Relaxed crystal structures

Ca2PbTiO6 (P21/c), relaxed in r2SCAN:
{"group": "P2_1/n", "cell": {"a": 5.496, "b": 5.698, "c": 7.886, "beta": 89.86}, "sites": [["Ca", "4e", 0.985, 0.0563, 0.2514], ["Ti", "2c", 0, 0.5, 0], ["Pb", "2b", 0.5, 0, 0], ["O", "4e", 0.1056, 0.4602, 0.237], ["O", "4e", 0.7102, 0.3121, 0.052], ["O", "4e", 0.1839, 0.2136, 0.9411]]}

Ca4PbTi3O12 (P-1), relaxed in r2SCAN:
{"group": "P-1", "cell": {"a": 5.427, "b": 5.566, "c": 7.779, "alpha": 90.24, "beta": 89.89, "gamma": 89.94}, "sites": [["Ca", "2i", 0.9876, 0.0529, 0.2604], ["Ca", "2i", 0.5092, 0.5462, 0.2615], ["Pb", "1d", 0.5, 0, 0], ["Ti", "1c", 0, 0.5, 0], ["Ti", "1f", 0.5, 0, 0.5], ["Ti", "1g", 0, 0.5, 0.5], ["O", "2i", 0.0848, 0.4746, 0.2531], ["O", "2i", 0.4049, 0.9693, 0.2644], ["O", "2i", 0.7046, 0.3187, 0.0514], ["O", "2i", 0.1768, 0.2058, 0.9484], ["O", "2i", 0.7875, 0.786, 0.4578], ["O", "2i", 0.2874, 0.7128, 0.5443]]}

Sr2PbTiO6 (P21/c), relaxed in r2SCAN:
{"group": "P2_1/n", "cell": {"a": 5.718, "b": 5.738, "c": 8.086, "beta": 89.81}, "sites": [["Sr", "4e", 0.9938, 0.0298, 0.2497], ["Ti", "2c", 0, 0.5, 0], ["Pb", "2b", 0.5, 0, 0], ["O", "4e", 0.069, 0.4852, 0.2377], ["O", "4e", 0.7289, 0.2948, 0.0355], ["O", "4e", 0.2037, 0.2279, 0.9626]]}

Ca2PbTiO6 (R3), relaxed in r2SCAN:
{"group": "R3", "cell": {"a": 5.526, "c": 15.012}, "sites": [["Ca", "3a", 0, 0, 0.362], ["Ca", "3a", 0, 0, 0.6385], ["Pb", "3a", 0, 0, 0.1475], ["Ti", "3a", 0, 0, 0.8549], ["O", "9b", 0.3374, 0.0625, 0.2473], ["O", "9b", 0.7147, 0.9892, 0.7605]]}

Ba4PbTi3O12 (Pm), relaxed in PBEsol:
{"group": "Pm", "cell": {"a": 5.746, "b": 5.729, "c": 8.167, "beta": 89.86}, "sites": [["Ba", "1b", 0.003, 0.5, 0.26], ["Ba", "1b", 0.0069, 0.5, 0.7478], ["Ba", "1a", 0.5052, 0, 0.2596], ["Ba", "1a", 0.5058, 0, 0.7477], ["Pb", "1a", 0.0003, 0, 0.0002], ["Ti", "1b", 0.5005, 0.5, 0.0185], ["Ti", "1a", 0.0239, 0, 0.5002], ["Ti", "1b", 0.522, 0.5, 0.5128], ["O", "1a", 0.9901, 0, 0.264], ["O", "1a", 0.991, 0, 0.7334], ["O", "1b", 0.4946, 0.5, 0.2448], ["O", "1b", 0.4946, 0.5, 0.7355], ["O", "2c", 0.2621, 0.2627, 0.9953], ["O", "2c", 0.7361, 0.263, 0.9961], ["O", "2c", 0.2393, 0.2452, 0.4969], ["O", "2c", 0.7377, 0.2559, 0.4969]]}

Ba4PbTi3O12 (Imm2), relaxed in r2SCAN:
{"group": "Imm2", "cell": {"a": 5.793, "b": 16.172, "c": 5.821}, "sites": [["Ba", "4d", 0, 0.1273, 0.505], ["Ba", "4d", 0, 0.3726, 0.5081], ["Pb", "2a", 0, 0, 0.0004], ["Ti", "2b", 0, 0.5, 0.0021], ["Ti", "4d", 0, 0.2533, 0.0286], ["O", "4d", 0, 0.1323, 0.9875], ["O", "4d", 0, 0.3733, 0.994], ["O", "4c", 0.2625, 0, 0.2621], ["O", "4c", 0.2638, 0, 0.7352], ["O", "8e", 0.2413, 0.2501, 0.2364]]}

Ca4PbTi3O12 (P21), relaxed in r2SCAN:
{"group": "P2_1", "cell": {"a": 5.438, "b": 5.595, "c": 15.505, "beta": 89.81}, "sites": [["Ca", "2a", 0.7316, 0.055, -0.0007], ["Ca", "2a", 0.7589, 0.9446, 0.7399], ["Ca", "2a", 0.2357, 0.4484, 0.74], ["Ca", "2a", 0.7466, 0.0377, 0.5004], ["Pb", "2a", 0.2437, 0.0012, 0.8738], ["Ti", "2a", 0.7504, 0.4993, 0.8702], ["Ti", "2a", 0.2529, -0.0188, 0.6207], ["Ti", "2a", 0.7405, 0.4811, 0.624], ["O", "2a", 0.8568, 0.4604, 0.9917], ["O", "2a", 0.6603, 0.5289, 0.7454], ["O", "2a", 0.342, 0.0351, 0.7399], ["O", "2a", 0.8269, 0.4876, 0.5004], ["O", "2a", 0.455, 0.3146, 0.8982], ["O", "2a", 0.0392, 0.686, 0.8432], ["O", "2a", 0.9247, 0.2068, 0.842], ["O", "2a", 0.5645, 0.7869, 0.9], ["O", "2a", 0.5353, 0.7949, 0.6012], ["O", "2a", 0.9537, 0.2194, 0.6418], ["O", "2a", 0.0403, 0.72, 0.6422], ["O", "2a", 0.4609, 0.2979, 0.601]]}

Sr4PbTi3O12 (P21), relaxed in PBEsol:
{"group": "P2_1", "cell": {"a": 5.613, "b": 5.623, "c": 15.833, "beta": 89.97}, "sites": [["Sr", "2a", 0.7451, 0.055, -0.0006], ["Sr", "2a", 0.7491, -0.0037, 0.74], ["Sr", "2a", 0.2503, 0.4994, 0.7397], ["Sr", "2a", 0.7515, -0.0025, 0.5001], ["Pb", "2a", 0.2471, 0.025, 0.8726], ["Ti", "2a", 0.7512, 0.5236, 0.8689], ["Ti", "2a", 0.2495, -0.0066, 0.6192], ["Ti", "2a", 0.7477, 0.4939, 0.6228], ["O", "2a", 0.8122, 0.5091, 0.9927], ["O", "2a", 0.7028, 0.5304, 0.7442], ["O", "2a", 0.3021, 0.0353, 0.7386], ["O", "2a", 0.791, 0.5294, 0.5003], ["O", "2a", 0.4629, 0.3359, 0.8853], ["O", "2a", 0.034, 0.7127, 0.8545], ["O", "2a", 0.9341, 0.2354, 0.8548], ["O", "2a", 0.5604, 0.8083, 0.8852], ["O", "2a", 0.4936, 0.7678, 0.6101], ["O", "2a", 0.9963, 0.2741, 0.6308], ["O", "2a", 0.0011, 0.7734, 0.6309], ["O", "2a", 0.506, 0.2704, 0.6098]]}

Ca2PbTiO6 (Pmn21), relaxed in PBEsol:
{"group": "Pmn2_1", "cell": {"a": 15.695, "b": 5.489, "c": 5.692}, "sites": [["Ca", "4b", 0.2495, 0.7335, 0.056], ["Ca", "2a", 0, 0.7643, 0.9368], ["Ca", "2a", 0, 0.2338, 0.4465], ["Pb", "4b", 0.1286, 0.2442, 0.0005], ["Ti", "4b", 0.1211, 0.7456, 0.4975], ["O", "4b", 0.2415, 0.862, 0.454], ["O", "2a", 0, 0.6514, 0.5319], ["O", "2a", 0, 0.3643, 0.0455], ["O", "4b", 0.1508, 0.4556, 0.3175], ["O", "4b", 0.0961, 0.0325, 0.6895], ["O", "4b", 0.0954, 0.9274, 0.2125], ["O", "4b", 0.1539, 0.5653, 0.7839]]}

SrTiO3 (I4/mcm), relaxed in PBEsol:
{"group": "I4/mcm", "cell": {"a": 5.487, "c": 7.809}, "sites": [["Sr", "4b", 0, 0.5, 0.25], ["Ti", "4c", 0, 0, 0], ["O", "4a", 0, 0, 0.25], ["O", "8h", 0.2252, 0.7252, 0]]}

Ca4PbTi3O12 (P21/c), relaxed in PBEsol:
{"group": "P2_1/c", "cell": {"a": 15.64, "b": 5.389, "c": 5.548, "beta": 90.29}, "sites": [["Ca", "4e", 0.1463, 0.4822, 0.0555], ["Ca", "4e", 0.382, 0.505, 0.955], ["Pb", "2a", 0, 0, 0], ["Ti", "4e", 0.2578, -0.009, 0.0159], ["Ti", "2b", 0.5, 0, 0], ["O", "4e", 0.1393, 0.8995, 0.9635], ["O", "4e", 0.3794, 0.0768, 0.018], ["O", "4e", 0.0424, 0.1818, 0.312], ["O", "4e", 0.2396, 0.2935, 0.7819], ["O", "4e", 0.2809, 0.708, 0.2026], ["O", "4e", 0.5189, 0.211, 0.2892]]}

Sr4PbTi3O12 (Cm), relaxed in r2SCAN:
{"group": "Im", "cell": {"a": 5.596, "b": 16.068, "c": 5.604, "beta": 90}, "sites": [["Sr", "4b", 0.0018, 0.1311, 0.5093], ["Sr", "4b", 0.5, 0.1311, 0.01], ["Pb", "2a", 0.0005, 0, 0.0043], ["Ti", "2a", 0.5018, 0, 0.5053], ["Ti", "4b", 0.001, 0.2533, 0.0175], ["O", "2a", 0.2059, 0, 0.3243], ["O", "2a", 0.6789, 0, 0.2077], ["O", "2a", 0.796, 0, 0.6807], ["O", "2a", 0.3226, 0, 0.7975], ["O", "4b", 0.0006, 0.1321, 0.9934], ["O", "4b", 0.5014, 0.1264, 0.5011], ["O", "4b", 0.2495, 0.2493, 0.2476], ["O", "4b", 0.7525, 0.2496, 0.2476]]}
